Relaxed structures: amorphous Al0.6Zn0.4O0.95N0.24 on GaN

The learned potential PET-MAD made the insulator by melting and quenching. DFT then relaxed each cell, the stacks only partly.

A periodic stack with two interfaces, and hydrogen caps where the channel is cut (Al39Ga120H18N137O68Zn26), relaxed in r2SCAN:
408
Lattice="9.5674 5.5237 0 -9.5674 5.5237 0 0 0 48.6587" pbc="T T T"
Ga -4.794 2.801 0.015
Ga -3.18 5.526 0.027
Ga -0.018 5.575 0.005
Ga 1.618 8.325 0.041
Ga 0.001 0.049 0.113
Ga 6.405 5.565 0.061
Ga -4.727 8.247 0.086
Ga -1.567 8.326 0.103
N 3.195 7.33 0.549
N -3.21 1.881 0.647
N 1.599 4.623 0.574
N 4.812 4.6 0.608
N -7.951 4.653 0.647
N -0.025 1.877 0.67
N 3.2 1.882 0.65
N -4.803 4.644 0.65
N -1.59 4.622 0.673
N 7.981 4.641 0.706
N -3.128 7.353 0.69
N 0.045 7.407 0.674
Ga 3.185 1.842 2.594
Ga -3.189 1.853 2.596
Ga -0.006 1.853 2.605
Ga -7.964 4.613 2.599
Ga -4.789 4.614 2.59
Ga -1.595 4.603 2.599
Ga 1.598 4.606 2.553
Ga 4.782 4.606 2.581
Ga 7.973 4.609 2.635
Ga -3.18 7.357 2.625
Ga 0.009 7.366 2.613
Ga 3.192 7.352 2.56
N 0 0 3.237
N -4.784 2.762 3.237
N -1.595 2.762 3.237
N 1.595 2.762 3.237
N 4.784 2.762 3.237
N -6.378 5.524 3.237
N -3.189 5.524 3.237
N 0 5.524 3.237
N 3.189 5.524 3.237
N 6.378 5.524 3.237
N -1.595 8.286 3.237
N 1.595 8.286 3.237
Ga 0 0 5.194
Ga -4.784 2.762 5.194
Ga -1.595 2.762 5.194
Ga 1.595 2.762 5.194
Ga 4.784 2.762 5.194
Ga -6.378 5.524 5.194
Ga -3.189 5.524 5.194
Ga 0 5.524 5.194
Ga 3.189 5.524 5.194
Ga 6.378 5.524 5.194
Ga -1.595 8.286 5.194
Ga 1.595 8.286 5.194
N -3.189 1.841 5.835
N 0 1.841 5.835
N 3.189 1.841 5.835
N -7.973 4.603 5.835
N -4.784 4.603 5.835
N -1.595 4.603 5.835
N 1.595 4.603 5.835
N 4.784 4.603 5.835
N 7.973 4.603 5.835
N -3.189 7.365 5.835
N 0 7.365 5.835
N 3.189 7.365 5.835
Ga -3.189 1.841 7.791
Ga 0 1.841 7.791
Ga 3.189 1.841 7.791
Ga -7.973 4.603 7.791
Ga -4.784 4.603 7.791
Ga -1.595 4.603 7.791
Ga 1.595 4.603 7.791
Ga 4.784 4.603 7.791
Ga 7.973 4.603 7.791
Ga -3.189 7.365 7.791
Ga 0 7.365 7.791
Ga 3.189 7.365 7.791
N 0 0 8.432
N -4.784 2.762 8.432
N -1.595 2.762 8.432
N 1.595 2.762 8.432
N 4.784 2.762 8.432
N -6.378 5.524 8.432
N -3.189 5.524 8.432
N 0 5.524 8.432
N 3.189 5.524 8.432
N 6.378 5.524 8.432
N -1.595 8.286 8.432
N 1.595 8.286 8.432
Ga 0 0 10.389
Ga -4.784 2.762 10.389
Ga -1.595 2.762 10.389
Ga 1.595 2.762 10.389
Ga 4.784 2.762 10.389
Ga -6.378 5.524 10.389
Ga -3.189 5.524 10.389
Ga 0 5.524 10.389
Ga 3.189 5.524 10.389
Ga 6.378 5.524 10.389
Ga -1.595 8.286 10.389
Ga 1.595 8.286 10.389
N -3.189 1.841 11.029
N 0 1.841 11.029
N 3.189 1.841 11.029
N -7.973 4.603 11.029
N -4.784 4.603 11.029
N -1.595 4.603 11.029
N 1.595 4.603 11.029
N 4.784 4.603 11.029
N 7.973 4.603 11.029
N -3.189 7.365 11.029
N 0 7.365 11.029
N 3.189 7.365 11.029
H -3.189 1.841 12.049
H 0 1.841 12.049
H 3.189 1.841 12.049
H -7.973 4.603 12.049
H -1.595 4.603 12.049
H 4.784 4.603 12.049
H -3.189 7.365 12.049
H 0 7.365 12.049
H 3.189 7.365 12.049
H -3.189 1.841 16.009
H 0 1.841 16.009
H 3.189 1.841 16.009
H -7.973 4.603 16.009
H -1.595 4.603 16.009
H 4.784 4.603 16.009
H -3.189 7.365 16.009
H 0 7.365 16.009
H 3.189 7.365 16.009
N -3.189 1.841 17.029
N 0 1.841 17.029
N 3.189 1.841 17.029
N -7.973 4.603 17.029
N -4.784 4.603 17.029
N -1.595 4.603 17.029
N 1.595 4.603 17.029
N 4.784 4.603 17.029
N 7.973 4.603 17.029
N -3.189 7.365 17.029
N 0 7.365 17.029
N 3.189 7.365 17.029
Ga 0 0 17.669
Ga -4.784 2.762 17.669
Ga -1.595 2.762 17.669
Ga 1.595 2.762 17.669
Ga 4.784 2.762 17.669
Ga -6.378 5.524 17.669
Ga -3.189 5.524 17.669
Ga 0 5.524 17.669
Ga 3.189 5.524 17.669
Ga 6.378 5.524 17.669
Ga -1.595 8.286 17.669
Ga 1.595 8.286 17.669
N 0 0 19.626
N -4.784 2.762 19.626
N -1.595 2.762 19.626
N 1.595 2.762 19.626
N 4.784 2.762 19.626
N -6.378 5.524 19.626
N -3.189 5.524 19.626
N 0 5.524 19.626
N 3.189 5.524 19.626
N 6.378 5.524 19.626
N -1.595 8.286 19.626
N 1.595 8.286 19.626
Ga -3.189 1.841 20.266
Ga 0 1.841 20.266
Ga 3.189 1.841 20.266
Ga -7.973 4.603 20.266
Ga -4.784 4.603 20.266
Ga -1.595 4.603 20.266
Ga 1.595 4.603 20.266
Ga 4.784 4.603 20.266
Ga 7.973 4.603 20.266
Ga -3.189 7.365 20.266
Ga 0 7.365 20.266
Ga 3.189 7.365 20.266
N -3.189 1.841 22.223
N 0 1.841 22.223
N 3.189 1.841 22.223
N -7.973 4.603 22.223
N -4.784 4.603 22.223
N -1.595 4.603 22.223
N 1.595 4.603 22.223
N 4.784 4.603 22.223
N 7.973 4.603 22.223
N -3.189 7.365 22.223
N 0 7.365 22.223
N 3.189 7.365 22.223
Ga 0 0 22.863
Ga -4.784 2.762 22.863
Ga -1.595 2.762 22.863
Ga 1.595 2.762 22.863
Ga 4.784 2.762 22.863
Ga -6.378 5.524 22.863
Ga -3.189 5.524 22.863
Ga 0 5.524 22.863
Ga 3.189 5.524 22.863
Ga 6.378 5.524 22.863
Ga -1.595 8.286 22.863
Ga 1.595 8.286 22.863
N 0 0 24.82
N -4.784 2.762 24.82
N -1.595 2.762 24.82
N 1.595 2.762 24.82
N 4.784 2.762 24.82
N -6.378 5.524 24.82
N -3.189 5.524 24.82
N 0 5.524 24.82
N 3.189 5.524 24.82
N 6.378 5.524 24.82
N -1.595 8.286 24.82
N 1.595 8.286 24.82
Ga -0.005 1.834 25.449
Ga -7.973 4.61 25.432
Ga 4.791 4.589 25.436
Ga -6.364 7.369 25.447
Ga 3.189 7.369 25.431
Ga 6.373 7.359 25.449
Ga -4.768 4.613 25.469
Ga -1.597 4.616 25.52
Ga 1.571 4.605 25.458
Ga -0.027 7.349 25.503
Ga -3.193 7.355 25.547
Ga -1.588 10.117 25.479
N 4.787 4.57 27.344
N -0.02 1.813 27.395
N -7.969 4.608 27.353
N -4.762 4.596 27.429
N 1.55 4.583 27.407
N -6.368 7.344 27.363
N 6.333 7.343 27.399
N 3.173 7.358 27.384
N -1.583 10.117 27.429
N -1.602 4.588 27.476
N -3.207 7.313 27.525
N -0.065 7.322 27.461
Ga 1.587 2.725 27.936
Ga 3.192 5.475 27.866
Ga 1.528 8.294 27.917
Ga -1.621 2.718 27.997
Ga -6.366 5.513 27.97
Ga 6.355 5.49 28.003
Ga 4.763 8.291 27.985
Ga 0.008 11.032 28.056
Ga -4.815 8.26 28.181
Ga -1.634 8.298 28.197
Ga -3.193 5.458 28.274
Ga -0.005 5.484 28.269
O 3.034 5.567 29.736
O 1.603 8.216 29.744
O -1.778 2.583 29.825
O 1.824 2.568 29.784
O 6.335 5.454 29.842
O -9.164 5.485 29.873
O -6.298 5.553 29.855
O 4.46 8.35 29.921
N 4.648 3.076 30.009
N -0.179 5.333 30.198
Al 3.017 7.298 30.224
N -1.739 8.497 30.151
N -3.196 5.115 30.271
Al 3.049 3.791 30.46
Al -7.784 6.411 30.46
Al 6.184 3.84 30.626
Zn -1.78 6.632 30.576
Al -1.554 4.077 30.724
Zn 6.375 7.139 30.724
Zn 0.061 9.18 30.712
Al -5.023 4.599 30.79
Al 1.133 5.682 31.631
O 2.5 7.036 31.862
N 2.251 4.206 32.06
O 1.631 1.151 32.177
O 5.924 4.151 32.371
N -5.914 4.491 32.433
O 5.647 7.201 32.445
N -1.21 3.481 32.46
Zn 0.645 2.927 32.582
O 0.762 9.109 32.607
O -0.119 6.373 32.73
Al 2.528 8.602 32.78
Zn 4.824 5.712 33.113
Al -6.691 5.974 33.249
Zn -2.324 2.235 33.483
Zn 7.328 4.247 33.519
Zn -1.471 5.054 33.501
Al 3.049 3.515 33.578
O -5.582 7.403 33.623
Al 0.229 7.695 33.834
O 8.013 5.95 34.149
Zn 0.255 10.732 34.06
Zn -4.045 6.572 34.279
O 2.086 7.778 34.307
O 1.563 3.075 34.413
O 3.915 4.764 34.526
O -0.944 8.855 34.523
N -2.656 5.54 34.925
N -7.623 5.766 34.893
O -3.082 2.398 35.308
O 0.097 6.651 35.426
Al 1.833 2.004 35.731
Al -3.531 4.019 35.898
Zn 6.917 6.135 35.882
Al 1.747 7.149 35.913
O -5.248 4.309 36.082
Al -6.949 4.542 36.163
Al 3.835 4.697 36.314
Al -1.334 5.84 36.382
Zn -0.6 8.779 36.456
O 3.139 3.009 36.63
O 1.483 8.726 36.672
O 0.324 2.05 36.8
O 5.506 5.018 36.865
O 2.6 5.969 36.962
O 8.427 5.076 37.117
N -2.311 4.32 37.267
O 0.153 4.918 37.309
O -1.696 7.364 37.283
Al -0.691 3.384 37.505
O -7.515 5.612 37.51
Al 0.282 0.453 37.583
Zn 6.701 4.661 38.36
Al 1.364 5.595 38.392
Zn 3.027 2.702 38.538
Al -1.655 7.334 39.005
Al -2.559 4.113 39.09
N -1.052 2.929 39.263
Al -7.273 5.493 39.266
O 0.538 0.483 39.369
N 2.165 4.228 39.399
N 0.178 6.799 39.535
O -5.997 6.653 39.578
O -2.647 8.681 39.629
O 7.187 5.968 39.695
O -4.021 3.396 39.761
O -2.44 5.831 39.854
O 2.574 9.443 39.957
Al -0.9 1.284 40.074
Zn 0.461 3.763 40.224
Zn 5.917 7.096 40.478
Zn 1.113 8.186 40.502
Zn -4.413 6.232 40.718
Al -5.493 3.424 40.754
Zn 3.321 4.039 40.892
Al -0.924 6.084 41.032
O 3.956 7.28 41.292
O 5.036 4.636 41.442
Al -3.017 8.92 41.422
N -0.474 4.511 41.685
O -1.471 7.574 41.745
O -0.554 1.169 41.802
O -5.12 4.716 41.908
O -4.172 7.667 41.992
O 2.679 2.694 42.249
O 0.883 8.898 42.29
O 6.265 6.806 42.45
Zn 1.07 1.754 42.544
Al 4.663 6.097 42.468
O -1.998 9.792 42.685
Al 7.754 6.052 42.915
Zn 0.486 4.473 43.137
Al -0.766 8.483 43.138
Al -5.463 7.748 43.182
Al -4.881 4.633 43.643
Al 1.572 9.859 43.605
O 3.827 5.66 43.895
O -7.928 6.069 43.906
O -4.996 6.326 44.203
O -6.42 3.851 44.341
O -3.567 3.914 44.437
O -1.068 7.162 44.39
O -1.319 0.892 44.501
O 0.17 9.376 44.56
O 3.876 3.067 44.793
N 1.182 4.535 44.792
Al 2.972 4.651 45.004
Zn 0.414 6.244 45.06
Zn 1.484 0.947 45.817
Al -5.334 7.012 45.814
Al -1.662 0.993 46.131
Al -3.258 3.75 46.091
Zn -0.061 3.704 46.101
Al -6.354 3.895 46.122
Zn -1.954 6.727 46.066
Zn 5.258 4.344 46.252
Al -0.009 9.317 46.251
N -1.759 2.772 46.711
O 3.474 5.108 46.686
N -6.375 5.69 46.654
O 1.396 2.577 46.831
O -4.869 3.132 46.809
O -3.188 5.428 46.809
O 9.384 5.515 46.847
O 6.559 5.586 46.843
O 1.642 8.716 46.805
O -0.292 5.669 46.861
O -4.394 8.034 46.918
O -1.345 8.429 46.931
Ga 3.209 5.46 48.503
Ga -1.607 2.81 48.624
Ga 1.586 2.758 48.633
Ga -6.37 5.605 48.575

A periodic stack with two interfaces, and hydrogen caps where the channel is cut (Al39Ga120H18N137O68Zn26), relaxed in r2SCAN:
408
Lattice="9.5674 5.5237 0 -9.5674 5.5237 0 0 0 48.7052" pbc="T T T"
Ga -9.545 5.519 -0.004
Ga 0.01 5.524 0.018
Ga 6.43 5.467 0.046
Ga -4.798 8.249 0.019
Ga -6.384 5.532 0.059
Ga 3.239 5.526 0.308
N -0.061 1.898 0.492
N -4.746 4.639 0.579
N -1.591 4.613 0.642
N 1.621 4.587 0.595
N -3.155 7.385 0.641
N 0.052 7.365 0.631
N 3.295 7.397 0.566
N 3.145 1.842 0.679
N -7.958 4.612 0.692
N 4.812 4.583 0.692
N -1.542 10.104 0.663
N 6.394 7.251 0.758
Ga -0.014 1.852 2.522
Ga 3.18 1.843 2.596
Ga -7.974 4.607 2.601
Ga -4.775 4.616 2.561
Ga -1.602 4.604 2.581
Ga 1.581 4.587 2.602
Ga 4.805 4.593 2.638
Ga 6.382 7.35 2.642
Ga -3.179 7.364 2.572
Ga 0.003 7.373 2.572
Ga 3.204 7.395 2.587
Ga -1.583 10.12 2.594
N 0 0 3.237
N -4.784 2.762 3.237
N -1.595 2.762 3.237
N 1.595 2.762 3.237
N 4.784 2.762 3.237
N -6.378 5.524 3.237
N -3.189 5.524 3.237
N 0 5.524 3.237
N 3.189 5.524 3.237
N 6.378 5.524 3.237
N -1.595 8.286 3.237
N 1.595 8.286 3.237
Ga 0 0 5.194
Ga -4.784 2.762 5.194
Ga -1.595 2.762 5.194
Ga 1.595 2.762 5.194
Ga 4.784 2.762 5.194
Ga -6.378 5.524 5.194
Ga -3.189 5.524 5.194
Ga 0 5.524 5.194
Ga 3.189 5.524 5.194
Ga 6.378 5.524 5.194
Ga -1.595 8.286 5.194
Ga 1.595 8.286 5.194
N -3.189 1.841 5.835
N 0 1.841 5.835
N 3.189 1.841 5.835
N -7.973 4.603 5.835
N -4.784 4.603 5.835
N -1.595 4.603 5.835
N 1.595 4.603 5.835
N 4.784 4.603 5.835
N 7.973 4.603 5.835
N -3.189 7.365 5.835
N 0 7.365 5.835
N 3.189 7.365 5.835
Ga -3.189 1.841 7.792
Ga 0 1.841 7.792
Ga 3.189 1.841 7.792
Ga -7.973 4.603 7.792
Ga -4.784 4.603 7.792
Ga -1.595 4.603 7.792
Ga 1.595 4.603 7.792
Ga 4.784 4.603 7.792
Ga 7.973 4.603 7.792
Ga -3.189 7.365 7.792
Ga 0 7.365 7.792
Ga 3.189 7.365 7.792
N 0 0 8.432
N -4.784 2.762 8.432
N -1.595 2.762 8.432
N 1.595 2.762 8.432
N 4.784 2.762 8.432
N -6.378 5.524 8.432
N -3.189 5.524 8.432
N 0 5.524 8.432
N 3.189 5.524 8.432
N 6.378 5.524 8.432
N -1.595 8.286 8.432
N 1.595 8.286 8.432
Ga 0 0 10.389
Ga -4.784 2.762 10.389
Ga -1.595 2.762 10.389
Ga 1.595 2.762 10.389
Ga 4.784 2.762 10.389
Ga -6.378 5.524 10.389
Ga -3.189 5.524 10.389
Ga 0 5.524 10.389
Ga 3.189 5.524 10.389
Ga 6.378 5.524 10.389
Ga -1.595 8.286 10.389
Ga 1.595 8.286 10.389
N -3.189 1.841 11.029
N 0 1.841 11.029
N 3.189 1.841 11.029
N -7.973 4.603 11.029
N -4.784 4.603 11.029
N -1.595 4.603 11.029
N 1.595 4.603 11.029
N 4.784 4.603 11.029
N 7.973 4.603 11.029
N -3.189 7.365 11.029
N 0 7.365 11.029
N 3.189 7.365 11.029
H -3.189 1.841 12.049
H 0 1.841 12.049
H 3.189 1.841 12.049
H -7.973 4.603 12.049
H -1.595 4.603 12.049
H 4.784 4.603 12.049
H -3.189 7.365 12.049
H 0 7.365 12.049
H 3.189 7.365 12.049
H -3.189 1.841 16.009
H 0 1.841 16.009
H 3.189 1.841 16.009
H -7.973 4.603 16.009
H -1.595 4.603 16.009
H 4.784 4.603 16.009
H -3.189 7.365 16.009
H 0 7.365 16.009
H 3.189 7.365 16.009
N -3.189 1.841 17.029
N 0 1.841 17.029
N 3.189 1.841 17.029
N -7.973 4.603 17.029
N -4.784 4.603 17.029
N -1.595 4.603 17.029
N 1.595 4.603 17.029
N 4.784 4.603 17.029
N 7.973 4.603 17.029
N -3.189 7.365 17.029
N 0 7.365 17.029
N 3.189 7.365 17.029
Ga 0 0 17.669
Ga -4.784 2.762 17.669
Ga -1.595 2.762 17.669
Ga 1.595 2.762 17.669
Ga 4.784 2.762 17.669
Ga -6.378 5.524 17.669
Ga -3.189 5.524 17.669
Ga 0 5.524 17.669
Ga 3.189 5.524 17.669
Ga 6.378 5.524 17.669
Ga -1.595 8.286 17.669
Ga 1.595 8.286 17.669
N 0 0 19.626
N -4.784 2.762 19.626
N -1.595 2.762 19.626
N 1.595 2.762 19.626
N 4.784 2.762 19.626
N -6.378 5.524 19.626
N -3.189 5.524 19.626
N 0 5.524 19.626
N 3.189 5.524 19.626
N 6.378 5.524 19.626
N -1.595 8.286 19.626
N 1.595 8.286 19.626
Ga -3.189 1.841 20.266
Ga 0 1.841 20.266
Ga 3.189 1.841 20.266
Ga -7.973 4.603 20.266
Ga -4.784 4.603 20.266
Ga -1.595 4.603 20.266
Ga 1.595 4.603 20.266
Ga 4.784 4.603 20.266
Ga 7.973 4.603 20.266
Ga -3.189 7.365 20.266
Ga 0 7.365 20.266
Ga 3.189 7.365 20.266
N -3.189 1.841 22.223
N 0 1.841 22.223
N 3.189 1.841 22.223
N -7.973 4.603 22.223
N -4.784 4.603 22.223
N -1.595 4.603 22.223
N 1.595 4.603 22.223
N 4.784 4.603 22.223
N 7.973 4.603 22.223
N -3.189 7.365 22.223
N 0 7.365 22.223
N 3.189 7.365 22.223
Ga 0 0 22.863
Ga -4.784 2.762 22.863
Ga -1.595 2.762 22.863
Ga 1.595 2.762 22.863
Ga 4.784 2.762 22.863
Ga -6.378 5.524 22.863
Ga -3.189 5.524 22.863
Ga 0 5.524 22.863
Ga 3.189 5.524 22.863
Ga 6.378 5.524 22.863
Ga -1.595 8.286 22.863
Ga 1.595 8.286 22.863
N 0 0 24.82
N -4.784 2.762 24.82
N -1.595 2.762 24.82
N 1.595 2.762 24.82
N 4.784 2.762 24.82
N -6.378 5.524 24.82
N -3.189 5.524 24.82
N 0 5.524 24.82
N 3.189 5.524 24.82
N 6.378 5.524 24.82
N -1.595 8.286 24.82
N 1.595 8.286 24.82
Ga -4.778 4.608 25.447
Ga -1.598 4.614 25.438
Ga 6.362 7.353 25.445
Ga 0.005 1.844 25.469
Ga 3.181 1.839 25.466
Ga 1.589 4.604 25.466
Ga 4.795 4.613 25.483
Ga 7.961 4.602 25.485
Ga -3.179 7.363 25.464
Ga -0.003 7.361 25.501
Ga 3.177 7.366 25.467
Ga 1.592 10.125 25.468
N 3.16 1.824 27.43
N -0.017 1.857 27.443
N -4.785 4.623 27.365
N -1.619 4.621 27.355
N 1.563 4.598 27.392
N 4.813 4.611 27.435
N 7.959 4.604 27.439
N 6.303 7.348 27.373
N -3.165 7.371 27.408
N 3.126 7.379 27.416
N 1.566 10.126 27.436
N -0.02 7.347 27.502
Ga -1.676 2.792 27.907
Ga -4.778 8.276 27.949
Ga -0.018 0.014 28.036
Ga -6.387 5.488 28.042
Ga 4.728 8.316 27.974
Ga 1.591 2.783 28.094
Ga -3.179 5.521 28.087
Ga -0.034 5.468 28.089
Ga 3.158 5.509 28.061
Ga -1.612 8.292 28.117
Ga 1.559 8.291 28.098
Ga 6.396 5.557 28.189
O -1.913 2.717 29.717
O -4.758 8.035 29.823
O 4.514 8.403 29.841
O 1.648 2.96 29.949
O -0.217 5.203 29.921
O -6.196 5.295 29.894
N 3.272 5.458 29.894
O 9.367 5.509 29.929
N -3.265 5.56 29.97
O -1.498 8.407 30.035
O 1.456 8.622 30.038
N 6.586 5.711 30.163
Al -1.404 1.22 30.549
Al -4.84 6.347 30.457
Zn 4.808 6.451 30.506
Zn -3.36 3.729 30.646
Zn 3.439 3.695 30.607
Al -0.099 9.386 30.71
Zn 6.323 3.848 30.797
Al 3.067 9.082 30.813
Al 0.346 3.766 30.852
Zn -1.725 6.161 31.002
Zn 2.083 6.084 31.238
O -0.491 2.371 31.617
O 3.415 7.345 31.894
O 4.936 3.824 32.231
O 1.032 4.809 32.166
O -5.024 6.441 32.159
O -6.781 4.253 32.42
O -0.313 9.495 32.394
O -4.088 3.552 32.551
Al -5.313 4.96 33.047
N -1.558 6.054 32.954
Zn 3.702 2.353 33.22
Al 4.55 7.568 33.206
Zn 0.389 2.044 33.26
Al 0.112 5.471 33.558
O 5.505 6.164 33.717
Al 5.587 4.337 33.846
Zn -1.906 7.687 33.85
Zn -2.748 4.843 33.912
O -0.952 0.868 33.953
Al -0.596 10.197 34.007
N 2.072 2.053 34.137
Zn 1.871 8.59 34.06
O 0.948 6.781 34.437
Zn -2.514 1.607 34.531
O -0.101 3.957 34.455
N -2.25 9.495 34.496
O 3.826 8.267 34.618
O 4.865 2.914 34.729
N -4.684 5.4 34.703
N 0.865 9.865 35.111
Al 1.47 3.419 35.229
Zn -7.732 5.992 35.241
O -2.932 3.3 35.281
Al -4.677 3.776 35.544
Al -4.371 6.942 35.631
O 2.41 4.775 35.662
O -2.625 7.174 35.861
Al 1.462 6.143 36.102
Al -2.656 8.987 36.256
Zn -1.015 3.701 36.518
O 0.653 2.614 36.592
O -0.118 5.462 36.804
Zn 1.114 9.155 36.887
O 5.548 4.147 37.125
O -4.984 4.021 37.227
O -7.148 6.072 37.207
Zn -1.127 6.902 37.174
O 2.002 7.423 37.17
O -4.794 6.986 37.393
O -1.395 8.74 37.49
Al 1.655 2.031 37.867
O -2.056 2.796 37.991
Al -5.617 5.527 38.049
Al 4.568 3.075 38.2
Al -3.803 3.117 38.321
O 2.741 3.342 38.449
O 5.021 7.108 38.57
O 0.716 9.694 38.701
Zn 5.821 5.364 38.792
Zn 2.996 7.215 38.949
O 0.582 1.409 39.133
O 7.786 5.559 39.148
Al -0.991 9.482 39.055
Al -1.209 1.73 39.227
O -4.043 4.554 39.392
N 5.471 3.306 39.738
Al 2.003 4.696 39.676
Al -8.184 5.425 39.729
O -6.383 5.56 39.664
O 1.029 6.203 39.663
O 3.53 5.384 40.15
O -1.269 8.193 40.318
O 3.062 8.531 40.391
O -1.495 2.755 40.618
Zn -2.559 4.551 40.675
O 1.179 3.656 40.762
Al -5.341 4.343 40.756
Al -0.074 6.86 40.886
Al 4.528 4.242 41.014
Al -2.918 8.383 41.115
O 0.796 10.349 41.267
Al -0.344 3.67 41.581
N -1.031 5.421 41.671
Al 1.97 9.051 41.666
O -3.985 3.796 41.776
O 6.172 4.577 41.799
O -6.34 4.682 42.269
Zn 1.955 2.719 42.353
N 3.685 3.304 42.355
N 0.776 7.825 42.378
N -3.224 7.248 42.563
O 0.152 2.66 42.978
Zn -0.149 9.497 43.025
Al -2.093 5.935 43.145
Al -3.678 3.227 43.377
Al 6.444 5.271 43.409
Al -4.648 7.993 43.443
O 6.424 7.072 43.507
Zn -0.935 1.302 43.567
Al 0.724 6.619 43.738
Zn 3.431 4.707 43.794
O -2.455 4.399 44.004
Al -6.143 5.049 43.966
N 8.202 5.023 43.99
N 5.273 4.17 44.368
N 1.857 5.455 44.387
O -0.923 6.617 44.442
O -4.922 3.889 44.534
O -7.763 4.736 44.541
O -5.738 6.815 44.474
Zn -3.44 4.293 45.774
Zn 1.254 4.439 45.816
Zn -1.324 10.109 45.874
Al 5.471 4.047 46.108
Al -6.297 7.321 46.142
Al -7.896 4.588 46.246
Al -1.309 6.576 46.173
O 1.763 2.763 46.678
O -2.82 5.844 46.775
O -1.432 8.237 46.802
N 4.556 2.796 46.912
O 6.504 5.171 46.929
O -0.053 5.518 46.887
O -6.612 5.721 46.908
O 1.902 8.533 46.9
O 0.163 10.822 46.887
O -3.212 3.102 47.317
Ga 1.604 2.739 48.569
Ga -3.136 5.575 48.6
Ga 1.639 8.304 48.648
Ga -4.579 2.792 48.656
Ga -1.785 2.803 48.663
Ga -1.552 8.297 48.666
